Relaxed point defects in Cd8Te7Se (F-43m)

Each is one defect in a periodic cell, named by the atoms that it adds and removes. Nearby atoms may have rearranged, and its site needn't be the most stable one. Unless it was free, the lattice is the bulk crystal's, which may come from another functional.

Ga in place of one Cd atom (Cd31GaSe4Te28, charge +1), relaxed in r2SCAN+rVV10:
64
Lattice="0 12.9314 0 -12.9314 0 0 0 0 12.9314" pbc="T T T"
Se -6.468 -0.001 0.004
Te -3.246 3.225 0.015
Te -6.489 6.443 0.009
Se -0.002 6.467 0.002
Te -9.703 9.687 0.018
Te -12.846 0.086 0.102
Te -9.797 3.137 0.075
Cd -1.547 4.899 1.514
Cd -8.032 11.386 1.522
Ga -11.311 1.623 1.616
Cd -4.916 1.554 1.552
Cd -8.106 4.832 1.641
Cd -11.38 8.021 1.551
Cd -4.842 8.088 1.619
Cd -1.621 11.319 1.652
Te -9.801 0.078 3.14
Te -12.856 3.133 3.138
Te -3.248 0.018 3.237
Te -6.451 3.232 3.227
Te -3.215 6.427 3.221
Te -9.705 6.487 3.229
Te -12.921 9.689 3.234
Te -6.503 9.717 3.223
Cd -8.103 1.653 4.824
Cd -11.284 4.832 4.824
Cd -1.626 8.08 4.845
Cd -4.851 11.307 4.847
Cd -1.543 1.526 4.902
Cd -4.907 4.919 4.91
Cd -8.016 8.028 4.912
Cd -11.416 11.394 4.9
Te -6.494 0.01 6.444
Te -3.216 3.224 6.431
Te -12.926 6.439 6.446
Te -9.713 9.721 6.429
Se -0.007 -0.001 6.477
Te -9.709 3.228 6.487
Se -6.473 6.462 6.463
Te -3.238 9.694 6.479
Cd -11.378 1.555 8.018
Cd -8.018 4.916 8.02
Cd -4.913 8.019 8.014
Cd -1.563 11.37 8.024
Cd -4.841 1.621 8.081
Cd -1.625 4.847 8.084
Cd -11.312 8.094 8.079
Cd -8.086 11.309 8.079
Te -9.702 0.018 9.694
Te -12.916 3.23 9.696
Te -6.5 3.223 9.715
Te -9.71 6.436 9.714
Te -3.235 6.481 9.698
Te -6.453 9.698 9.695
Te -0.006 9.72 9.722
Te -3.216 12.924 9.722
Cd -1.606 1.647 11.321
Cd -4.846 4.851 11.301
Cd -8.08 8.087 11.301
Cd -11.28 11.326 11.322
Cd -8.022 1.527 11.382
Cd -11.405 4.912 11.379
Cd -1.554 8.025 11.369
Cd -4.911 11.378 11.37
Te -3.218 9.716 12.922

Ga in place of one Cd atom (Cd31GaSe4Te28, charge -1), relaxed in r2SCAN+rVV10:
64
Lattice="0 12.9314 0 -12.9314 0 0 0 0 12.9314" pbc="T T T"
Se -6.504 0.059 0.035
Te -3.25 3.22 0.028
Se -12.872 6.427 0.034
Te -9.71 9.678 0.027
Cd -1.546 4.909 1.535
Cd -8.022 11.381 1.537
Cd -4.897 1.525 1.579
Cd -11.303 1.625 1.608
Cd -8.073 4.861 1.561
Cd -11.406 8.035 1.577
Cd -4.824 8.103 1.6
Cd -1.61 11.317 1.635
Te -6.503 3.177 3.164
Te -0.037 3.202 3.224
Te -9.756 6.431 3.162
Te -3.215 6.455 3.22
Te -6.47 9.712 3.22
Te -9.726 12.892 3.225
Te -0.028 9.679 3.28
Te -3.248 12.9 3.278
Cd -8.109 1.61 4.827
Cd -11.323 4.821 4.826
Cd -4.925 4.832 4.781
Cd -8.1 8.007 4.78
Cd -1.573 1.551 4.921
Cd -1.716 8.139 4.93
Cd -4.787 11.211 4.932
Cd -11.38 11.357 4.92
Se -6.659 6.274 6.139
Te -6.447 0.01 6.442
Te -3.23 3.27 6.442
Te -12.919 6.48 6.442
Te -9.662 9.701 6.446
Te -9.76 3.172 6.468
Se -0.016 12.914 6.453
Te -3.356 9.567 6.683
Cd -8.042 4.89 7.917
Cd -11.413 1.518 8.033
Cd -1.587 11.34 7.97
Cd -4.828 1.631 8.078
Cd -1.615 4.894 8.099
Ga -5.22 7.709 8.056
Cd -11.298 8.099 8.078
Cd -8.037 11.317 8.1
Te -9.679 0.028 9.689
Te -12.903 3.252 9.688
Te -6.455 3.288 9.669
Te -9.642 6.476 9.672
Te -3.115 6.568 9.739
Te -12.929 9.716 9.695
Te -6.362 9.815 9.739
Te -3.209 12.929 9.694
Cd -7.991 1.597 11.336
Cd -1.609 1.651 11.3
Cd -11.335 4.94 11.337
Cd -4.75 4.904 11.257
Cd -8.023 8.179 11.259
Cd -11.279 11.318 11.3
Cd -1.461 8.013 11.44
Cd -4.917 11.471 11.438
Te -9.703 3.229 12.89
Te -6.445 6.481 12.894
Te -3.209 9.723 12.908
Te 0 12.927 12.924

Ga in place of one Cd atom (Cd31GaSe4Te28, atomic moments summing to 0.6 μB), relaxed in HSE06:
64
Lattice="0 12.9314 0 -12.9314 0 0 0 0 12.9314" pbc="T T T"
Te -3.241 3.231 0.019
Te -6.483 6.45 0.005
Te -9.7 9.693 0.021
Te -12.863 0.071 0.061
Te -9.792 3.144 0.067
Cd -1.549 4.914 1.531
Cd -8.018 11.384 1.535
Ga -11.326 1.608 1.63
Cd -4.914 1.554 1.555
Cd -8.104 4.832 1.628
Cd -11.379 8.021 1.554
Cd -4.843 8.089 1.625
Cd -1.614 11.323 1.634
Te -3.239 0.016 3.235
Te -9.771 0.054 3.154
Te -12.88 3.164 3.154
Te -6.456 3.23 3.228
Te -3.226 6.435 3.228
Te -9.705 6.48 3.229
Te -12.92 9.695 3.233
Te -6.496 9.706 3.229
Cd -8.102 1.637 4.829
Cd -11.298 4.833 4.829
Cd -1.629 8.084 4.842
Cd -4.849 11.304 4.844
Cd -1.548 1.543 4.906
Cd -4.913 4.916 4.91
Cd -8.019 8.023 4.911
Cd -11.397 11.388 4.904
Te -6.481 0.007 6.448
Te -3.228 3.23 6.439
Te -12.927 6.452 6.448
Te -9.706 9.708 6.436
Se -0.003 0.002 6.469
Te -9.705 3.23 6.483
Se -6.471 6.464 6.465
Te -3.237 9.695 6.482
Cd -11.378 1.555 8.019
Cd -8.018 4.916 8.021
Cd -4.914 8.019 8.018
Cd -1.559 11.374 8.023
Cd -4.841 1.618 8.085
Cd -1.625 4.851 8.078
Cd -11.314 8.093 8.084
Cd -8.084 11.309 8.076
Te -9.7 0.016 9.695
Te -12.918 3.233 9.695
Te -6.495 3.224 9.708
Te -9.708 6.439 9.709
Te -3.236 6.48 9.699
Te -6.454 9.699 9.696
Te -0.012 9.714 9.713
Te -3.221 12.92 9.713
Cd -1.617 1.642 11.314
Cd -4.848 4.846 11.303
Cd -8.086 8.087 11.303
Cd -11.29 11.316 11.315
Cd -8.026 1.539 11.381
Cd -11.396 4.91 11.379
Cd -1.558 8.028 11.37
Cd -4.907 11.375 11.37
Se -6.465 0.002 12.93
Se 0 6.47 12.929
Te -3.224 9.71 12.922

Ga in place of one Cd atom (Cd31GaSe4Te28, charge -1), relaxed in HSE06:
64
Lattice="0 12.9314 0 -12.9314 0 0 0 0 12.9314" pbc="T T T"
Se -6.491 0.023 0.031
Te -0.01 0.068 0.043
Te -6.485 6.48 0.016
Se -0.042 6.466 0.033
Te -9.744 9.722 0.03
Te -3.231 9.726 0
Te -9.804 3.266 0.091
Te -3.244 3.264 0.051
Ga -10.137 0.439 0.445
Cd -4.904 1.558 1.564
Cd -8.111 4.863 1.645
Cd -11.377 8.008 1.562
Cd -4.817 8.082 1.62
Cd -1.607 11.345 1.643
Cd -1.458 4.806 1.684
Cd -8.062 11.399 1.657
Te -12.726 3.027 3.017
Te -3.214 6.435 3.235
Te -6.47 9.68 3.243
Te -3.23 0.043 3.264
Te -9.755 0.076 3.279
Te -6.455 3.248 3.252
Te -9.73 6.477 3.282
Te -12.914 9.708 3.253
Cd -11.428 4.741 4.746
Cd -1.452 1.691 4.799
Cd -1.629 8.099 4.849
Cd -4.856 11.335 4.841
Cd -8.103 1.656 4.878
Cd -4.907 4.929 4.919
Cd -8.04 8.031 4.917
Cd -11.382 11.427 4.922
Te -3.214 3.236 6.431
Te -0.007 6.439 6.438
Te -6.479 0.01 6.487
Se -0.042 0.034 6.469
Te -9.736 3.272 6.494
Se -6.476 6.48 6.484
Te -9.707 9.72 6.46
Te -3.256 9.708 6.487
Cd -11.383 1.558 8.019
Cd -8.043 4.924 8.032
Cd -4.926 8.047 8.044
Cd -11.31 8.067 8.049
Cd -1.576 11.403 8.018
Cd -4.822 1.631 8.073
Cd -1.632 4.858 8.09
Cd -8.115 11.339 8.117
Te -9.745 0.023 9.731
Te -3.242 0.002 9.722
Te -6.478 3.24 9.69
Te -12.924 3.254 9.707
Te -9.712 6.47 9.716
Te -3.257 6.485 9.712
Te -6.466 9.725 9.731
Te -0.06 9.652 9.656
Cd -1.633 1.658 11.331
Cd -4.86 4.849 11.333
Cd -8.114 8.118 11.337
Cd -11.444 11.295 11.296
Cd -8.07 1.666 11.409
Cd -11.386 4.935 11.407
Cd -1.573 8.016 11.402
Cd -4.926 11.419 11.417
